Relaxed structures from a DFT study of Ge on P's site at the P core of the 30° Shockley partial in InP (F-43m)

They can include metastable forms and reference structures, such as a clean host or a free molecule. Learned potentials proposed many of the starting structures, and made any amorphous part.

The defect in the perfect supercell (GeIn288P287, charge -1), relaxed in r2SCAN:
576
Lattice="21.7031 -20.4618 0 21.7031 20.4618 0 0 0 16.707" pbc="T T T"
P 21.707 -17.901 0
In 24.116 -17.05 0
P 16.88 -14.492 0
P 24.116 -14.492 0
In 19.291 -13.641 0
In 26.527 -13.638 0
P 12.056 -11.082 0
P 19.291 -11.082 0
P 26.526 -11.082 0.001
In 14.468 -10.231 0
In 21.703 -10.23 0
In 28.939 -10.225 -0.001
P 14.468 -7.673 0
P 21.703 -7.673 0
P 28.94 -7.67 0.001
In 9.645 -6.819 0
In 16.88 -6.821 0
In 24.116 -6.82 0
P 9.647 -4.262 0
P 16.879 -4.263 0
P 24.111 -4.262 0
P 31.327 -4.253 0.023
P 38.616 -4.254 0.005
In 4.825 -3.408 0
In 12.057 -3.409 0
In 19.291 -3.411 -0.001
In 33.758 -3.407 0.001
P 4.825 -0.851 0
P 12.058 -0.852 0
P 19.292 -0.854 0
P 26.527 -0.852 0
P 33.745 -0.833 0.023
P 41.002 -0.85 -0.001
In 0.001 0.001 0.001
In 7.235 0.001 0
In 14.469 0.001 0
In 21.704 0 -0.001
P 7.235 2.558 0
P 14.469 2.557 0
P 21.703 2.558 -0.001
P 28.938 2.558 0
P 36.171 2.558 0
In 9.647 3.412 0
In 16.881 3.41 0
In 24.115 3.411 -0.001
In 38.58 3.41 -0.001
P 9.646 5.967 0
P 16.881 5.965 0
P 24.114 5.969 -0.001
P 31.347 5.972 -0.001
In 12.058 6.823 0.001
In 19.29 6.824 0
In 26.525 6.822 -0.001
In 33.76 6.82 -0.001
P 12.059 9.375 -0.001
P 19.289 9.38 -0.001
P 26.525 9.38 -0.001
In 14.477 10.222 0.012
In 21.699 10.235 -0.001
In 28.935 10.234 -0.001
P 14.473 12.76 0.005
P 21.701 12.791 -0.001
P 28.936 12.791 -0.001
In 24.111 13.643 0
In 16.867 13.653 0
P 24.12 16.201 0
In 19.306 17.05 0.011
In 20.494 -17.054 2.087
P 20.497 -14.495 2.088
P 27.734 -14.491 2.088
In 15.673 -13.641 2.088
In 22.908 -13.642 2.088
P 15.673 -11.082 2.089
P 22.908 -11.084 2.089
P 30.146 -11.08 2.087
In 10.85 -10.23 2.088
In 18.085 -10.231 2.088
In 25.32 -10.23 2.088
In 32.56 -10.221 2.084
P 10.851 -7.672 2.088
P 18.085 -7.673 2.088
P 25.318 -7.673 2.089
P 32.558 -7.666 2.084
In 13.262 -6.82 2.088
In 20.497 -6.822 2.088
In 27.733 -6.819 2.086
In 34.974 -6.809 2.076
P 6.031 -4.26 2.088
P 13.263 -4.263 2.088
P 20.495 -4.264 2.088
P 27.712 -4.262 2.097
P 34.956 -4.254 2.111
In 8.441 -3.409 2.088
In 15.674 -3.41 2.088
In 22.907 -3.411 2.087
In 30.124 -3.411 2.094
In 37.371 -3.419 2.076
P 1.21 -0.851 2.089
P 8.442 -0.851 2.088
P 15.675 -0.853 2.088
P 22.908 -0.853 2.088
P 37.374 -0.856 2.084
P 30.139 -0.848 2.094
In 3.619 0.002 2.089
In 10.852 0.001 2.089
In 18.087 -0.001 2.088
In 25.322 -0.001 2.087
In 32.549 0.02 2.094
In 39.783 -0.006 2.084
P 3.62 2.56 2.089
P 10.853 2.558 2.089
P 18.087 2.556 2.088
P 25.32 2.558 2.087
P 32.547 2.578 2.097
P 39.788 2.556 2.087
In 6.03 3.414 2.088
In 13.264 3.411 2.089
In 20.497 3.412 2.087
In 27.733 3.41 2.087
In 34.965 3.41 2.086
P 13.264 5.966 2.089
P 20.497 5.968 2.087
P 27.73 5.97 2.087
P 34.965 5.971 2.089
In 8.443 6.827 2.087
In 15.679 6.813 2.093
In 22.908 6.822 2.087
In 30.141 6.824 2.087
P 15.682 9.363 2.098
P 22.908 9.38 2.087
P 30.141 9.382 2.087
In 18.085 10.235 2.09
In 25.318 10.233 2.087
P 18.086 12.79 2.086
P 25.32 12.79 2.087
In 20.495 13.642 2.09
In 27.73 13.644 2.087
P 20.516 16.199 2.098
In 22.919 17.052 2.093
P 21.703 -17.905 4.176
In 24.113 -17.051 4.176
P 16.878 -14.496 4.176
P 24.115 -14.493 4.177
In 19.289 -13.644 4.176
In 26.527 -13.638 4.176
P 12.056 -11.081 4.177
P 19.29 -11.085 4.177
P 26.528 -11.081 4.176
In 14.467 -10.231 4.177
In 21.702 -10.232 4.177
In 28.941 -10.225 4.175
P 14.467 -7.673 4.177
P 21.701 -7.675 4.177
P 28.939 -7.669 4.176
In 9.645 -6.819 4.176
In 16.879 -6.822 4.176
In 24.114 -6.821 4.177
In 31.355 -6.814 4.172
P 9.648 -4.261 4.176
P 16.878 -4.264 4.176
P 24.103 -4.263 4.179
P 31.343 -4.257 4.179
P 38.584 -4.261 4.174
In 4.828 -3.408 4.179
In 12.059 -3.409 4.176
In 19.289 -3.412 4.175
In 26.514 -3.409 4.181
In 33.762 -3.411 4.185
P 4.826 -0.85 4.177
P 12.059 -0.852 4.177
P 19.291 -0.855 4.176
P 26.52 -0.85 4.179
P 40.993 -0.853 4.175
P 33.753 -0.848 4.179
In 7.236 0.003 4.177
In 14.47 0.001 4.177
In 21.703 0 4.175
In 28.935 0.002 4.177
In 36.168 -0.007 4.172
P 7.237 2.56 4.177
P 14.47 2.557 4.177
P 21.702 2.558 4.176
P 28.933 2.563 4.179
P 36.169 2.556 4.176
In 9.648 3.415 4.177
In 16.883 3.407 4.178
In 24.114 3.411 4.175
In 31.343 3.423 4.182
In 38.58 3.405 4.175
P 9.648 5.971 4.176
P 16.884 5.961 4.181
P 24.113 5.969 4.175
P 31.344 5.98 4.179
In 12.06 6.827 4.176
In 19.293 6.822 4.177
In 26.525 6.822 4.175
In 33.759 6.821 4.177
P 12.059 9.382 4.176
P 19.294 9.378 4.177
P 26.525 9.38 4.175
In 14.472 10.236 4.176
In 21.703 10.232 4.178
In 28.935 10.235 4.175
P 14.469 12.79 4.174
P 21.706 12.788 4.177
P 28.937 12.793 4.175
In 16.879 13.643 4.175
In 24.114 13.642 4.177
P 24.124 16.2 4.181
In 19.29 17.049 4.176
In 21.7 20.46 4.176
In 20.494 -17.055 6.265
P 20.497 -14.495 6.265
P 27.734 -14.491 6.265
In 15.672 -13.644 6.265
In 22.908 -13.642 6.265
P 15.672 -11.085 6.265
P 22.909 -11.084 6.265
P 30.145 -11.08 6.265
In 10.85 -10.229 6.265
In 18.084 -10.233 6.265
In 25.322 -10.229 6.265
P 10.851 -7.671 6.265
P 18.083 -7.675 6.265
P 25.32 -7.672 6.265
P 32.556 -7.668 6.265
In 13.262 -6.82 6.265
In 20.495 -6.823 6.265
In 27.734 -6.818 6.265
In 34.972 -6.819 6.265
P 6.036 -4.261 6.265
P 13.263 -4.262 6.265
P 20.489 -4.265 6.265
P 27.725 -4.26 6.265
P 34.967 -4.262 6.266
In 8.445 -3.408 6.265
In 15.674 -3.411 6.265
In 22.898 -3.41 6.265
In 30.14 -3.41 6.265
In 37.379 -3.415 6.265
P 1.206 -0.852 6.265
P 8.443 -0.85 6.265
P 15.675 -0.854 6.265
P 22.904 -0.852 6.265
P 37.374 -0.854 6.265
P 30.139 -0.849 6.265
In 3.616 0.001 6.265
In 10.854 0.003 6.265
In 18.088 -0.004 6.265
In 25.316 0.002 6.265
In 32.553 0.003 6.265
In 39.784 -0.005 6.265
P 3.618 2.559 6.265
P 10.854 2.56 6.265
P 18.089 2.552 6.265
P 25.316 2.56 6.265
P 32.549 2.564 6.265
P 39.787 2.556 6.265
In 6.029 3.413 6.265
In 13.265 3.414 6.265
In 20.499 3.41 6.265
In 27.728 3.414 6.265
In 34.964 3.407 6.265
P 13.264 5.97 6.265
P 20.499 5.967 6.265
P 27.728 5.973 6.265
P 34.964 5.968 6.265
In 8.443 6.826 6.265
In 15.677 6.823 6.265
In 22.91 6.821 6.265
In 30.137 6.831 6.265
P 15.676 9.378 6.265
P 22.911 9.378 6.265
P 30.139 9.388 6.265
In 10.856 10.239 6.265
In 18.086 10.234 6.265
In 25.32 10.232 6.265
P 18.087 12.79 6.265
P 25.323 12.789 6.265
In 20.496 13.642 6.265
In 27.732 13.643 6.265
P 20.5 16.2 6.265
In 22.909 17.051 6.265
In 26.514 -3.409 8.349
In 33.762 -3.411 8.346
In 31.343 3.422 8.348
P 16.884 5.961 8.349
P 24.124 16.2 8.349
P 21.703 -17.905 8.354
In 24.113 -17.051 8.353
P 16.878 -14.496 8.353
P 24.115 -14.493 8.353
In 19.289 -13.644 8.353
In 26.527 -13.638 8.354
P 12.056 -11.081 8.353
P 19.29 -11.085 8.353
P 26.528 -11.081 8.354
In 14.467 -10.231 8.353
In 21.702 -10.232 8.353
In 28.941 -10.225 8.355
P 14.467 -7.673 8.353
P 21.701 -7.675 8.353
P 28.939 -7.669 8.354
In 9.645 -6.819 8.354
In 16.879 -6.822 8.354
In 24.114 -6.821 8.353
In 31.355 -6.814 8.358
P 9.648 -4.261 8.354
P 16.878 -4.264 8.354
P 24.103 -4.263 8.351
P 31.343 -4.257 8.352
P 38.584 -4.261 8.356
In 4.828 -3.408 8.351
In 12.059 -3.409 8.354
In 19.289 -3.412 8.355
P 4.826 -0.85 8.352
P 12.059 -0.852 8.353
P 19.291 -0.855 8.355
P 26.521 -0.85 8.352
P 40.993 -0.853 8.355
P 33.753 -0.848 8.352
In 7.236 0.003 8.353
In 14.47 0.001 8.353
In 21.703 0 8.355
In 28.935 0.002 8.353
In 36.168 -0.007 8.358
P 7.237 2.56 8.353
P 14.47 2.557 8.353
P 21.702 2.558 8.355
P 28.933 2.563 8.352
P 36.169 2.556 8.354
In 9.648 3.415 8.353
In 16.883 3.407 8.352
In 24.114 3.411 8.355
In 38.58 3.405 8.355
P 9.648 5.971 8.354
P 24.113 5.969 8.355
P 31.344 5.98 8.351
In 12.06 6.827 8.354
In 19.293 6.822 8.353
In 26.525 6.822 8.355
In 33.759 6.821 8.353
P 12.059 9.382 8.355
P 19.294 9.378 8.353
P 26.525 9.38 8.355
In 14.472 10.236 8.354
In 21.703 10.232 8.352
In 28.935 10.235 8.355
P 14.469 12.79 8.357
P 21.706 12.788 8.352
P 28.937 12.793 8.354
In 16.879 13.643 8.355
In 24.114 13.642 8.353
In 19.29 17.049 8.354
In 21.7 20.46 8.354
In 20.494 -17.054 10.442
P 20.497 -14.495 10.441
P 27.734 -14.491 10.441
In 15.673 -13.641 10.441
In 22.908 -13.642 10.442
P 15.673 -11.082 10.441
P 22.908 -11.084 10.441
P 30.146 -11.08 10.443
In 10.85 -10.23 10.442
In 18.085 -10.231 10.441
In 25.32 -10.23 10.442
In 32.56 -10.221 10.446
P 10.851 -7.672 10.442
P 18.085 -7.673 10.442
P 25.318 -7.673 10.441
P 32.558 -7.666 10.447
In 13.262 -6.82 10.442
In 20.497 -6.822 10.442
In 27.733 -6.819 10.444
P 6.031 -4.26 10.442
P 13.263 -4.263 10.442
P 20.495 -4.264 10.442
P 27.712 -4.262 10.434
P 34.957 -4.254 10.42
In 8.441 -3.409 10.442
In 15.674 -3.41 10.442
In 22.907 -3.411 10.443
In 30.124 -3.411 10.437
P 1.21 -0.851 10.44
P 8.442 -0.851 10.441
P 15.675 -0.853 10.442
P 22.908 -0.853 10.442
P 37.374 -0.856 10.446
P 30.139 -0.848 10.436
In 3.619 0.002 10.441
In 10.852 0.001 10.441
In 18.087 -0.001 10.442
In 25.322 -0.001 10.444
In 32.55 0.02 10.437
In 39.783 -0.006 10.446
P 3.62 2.56 10.441
P 10.853 2.558 10.441
P 18.087 2.556 10.442
P 25.32 2.558 10.443
P 32.547 2.578 10.433
P 39.788 2.556 10.443
In 6.03 3.414 10.441
In 13.264 3.411 10.441
In 20.497 3.412 10.443
In 27.733 3.41 10.444
In 34.965 3.41 10.444
P 13.264 5.966 10.441
P 20.497 5.968 10.443
P 27.73 5.97 10.443
P 34.965 5.971 10.441
In 8.443 6.827 10.442
In 15.679 6.813 10.437
In 22.908 6.822 10.443
In 30.141 6.824 10.443
P 15.682 9.363 10.432
P 22.908 9.38 10.443
P 30.141 9.382 10.442
In 18.085 10.235 10.44
In 25.318 10.233 10.443
P 18.086 12.79 10.444
P 25.32 12.79 10.442
In 20.495 13.642 10.44
In 27.73 13.644 10.442
P 20.516 16.199 10.432
In 22.919 17.053 10.436
In 34.974 -6.809 10.454
In 37.371 -3.419 10.454
P 21.707 -17.901 12.53
In 24.116 -17.049 12.529
P 16.88 -14.492 12.529
P 24.116 -14.492 12.53
In 19.291 -13.641 12.53
In 26.527 -13.638 12.53
P 12.056 -11.082 12.53
P 19.291 -11.082 12.53
P 26.526 -11.082 12.529
In 14.468 -10.231 12.53
In 21.703 -10.23 12.53
In 28.939 -10.225 12.531
P 14.468 -7.673 12.53
P 21.703 -7.673 12.53
P 28.94 -7.67 12.53
In 9.645 -6.819 12.53
In 16.88 -6.821 12.53
In 24.116 -6.82 12.53
In 31.357 -6.808 12.542
P 9.647 -4.262 12.53
P 16.879 -4.263 12.53
P 24.111 -4.262 12.531
P 31.327 -4.253 12.507
P 38.616 -4.254 12.525
In 4.825 -3.408 12.53
In 12.057 -3.409 12.53
In 19.291 -3.411 12.53
In 26.526 -3.412 12.532
In 33.758 -3.407 12.531
P 4.825 -0.851 12.53
P 12.058 -0.852 12.53
P 19.292 -0.854 12.53
P 26.527 -0.852 12.53
P 33.745 -0.833 12.507
P 41.002 -0.85 12.531
In 0.001 0.001 12.529
In 7.235 0.002 12.53
In 14.469 0.001 12.53
In 21.704 0 12.531
In 28.944 -0.004 12.532
In 36.165 -0.009 12.541
P 7.235 2.558 12.53
P 14.469 2.557 12.53
P 21.703 2.558 12.531
P 28.938 2.558 12.53
P 36.171 2.558 12.529
In 9.647 3.412 12.53
In 16.881 3.41 12.53
In 24.115 3.411 12.531
In 31.35 3.412 12.532
In 38.58 3.41 12.531
P 9.646 5.967 12.53
P 16.881 5.965 12.53
P 24.114 5.969 12.531
P 31.347 5.972 12.531
In 12.058 6.823 12.529
In 19.29 6.824 12.53
In 26.525 6.822 12.531
In 33.76 6.82 12.53
P 12.059 9.375 12.531
P 19.289 9.38 12.531
P 26.525 9.38 12.531
In 14.477 10.222 12.519
In 21.699 10.235 12.531
In 28.935 10.234 12.531
P 14.473 12.76 12.526
P 21.701 12.791 12.531
P 28.936 12.791 12.53
In 24.111 13.643 12.53
In 16.867 13.653 12.53
P 24.119 16.201 12.53
In 19.307 17.05 12.518
In 20.505 -17.042 14.618
P 20.502 -14.485 14.618
P 27.728 -14.498 14.618
In 15.673 -13.642 14.618
In 22.913 -13.636 14.618
P 15.674 -11.083 14.618
P 22.911 -11.079 14.618
P 30.132 -11.097 14.619
In 10.851 -10.23 14.618
In 18.085 -10.231 14.618
In 25.323 -10.227 14.618
P 10.851 -7.672 14.618
P 18.085 -7.673 14.618
P 25.321 -7.67 14.619
P 32.549 -7.7 14.619
In 13.262 -6.82 14.618
In 20.497 -6.821 14.618
In 27.736 -6.817 14.619
In 34.968 -6.818 14.619
P 6.031 -4.261 14.618
P 13.263 -4.263 14.618
P 20.495 -4.264 14.619
P 27.732 -4.26 14.619
Ge 34.967 -4.259 14.619
In 8.441 -3.409 14.618
In 15.674 -3.41 14.618
In 22.908 -3.411 14.619
In 30.157 -3.418 14.619
In 37.381 -3.408 14.618
P 1.208 -0.851 14.618
P 8.441 -0.851 14.618
P 15.675 -0.853 14.618
P 22.909 -0.853 14.619
P 30.148 -0.854 14.619
P 37.405 -0.833 14.619
In 3.616 0 14.618
In 10.852 0.002 14.618
In 18.087 -0.001 14.619
In 25.323 -0.002 14.619
In 32.568 -0.008 14.619
In 39.796 0.018 14.618
P 3.617 2.558 14.618
P 10.852 2.558 14.618
P 18.087 2.556 14.619
P 25.32 2.558 14.619
P 32.553 2.559 14.619
P 39.8 2.576 14.618
In 6.027 3.409 14.618
In 13.264 3.413 14.618
In 20.497 3.412 14.618
In 27.734 3.409 14.619
In 34.965 3.408 14.618
P 13.264 5.967 14.619
P 20.496 5.969 14.619
P 27.731 5.969 14.618
P 34.965 5.969 14.618
In 8.436 6.815 14.618
In 15.676 6.822 14.619
In 22.907 6.823 14.618
In 30.142 6.823 14.618
P 15.674 9.373 14.619
P 22.907 9.38 14.618
P 30.141 9.382 14.618
In 10.84 10.223 14.619
In 18.08 10.24 14.618
In 25.317 10.233 14.618
P 18.081 12.794 14.619
P 25.319 12.791 14.618
In 20.489 13.646 14.618
In 27.729 13.644 14.618
P 20.504 16.203 14.618
In 22.91 17.052 14.618
In 31.357 -6.807 16.696
In 26.526 -3.412 16.705
In 28.944 -0.004 16.705
In 36.164 -0.009 16.696
In 31.35 3.412 16.705
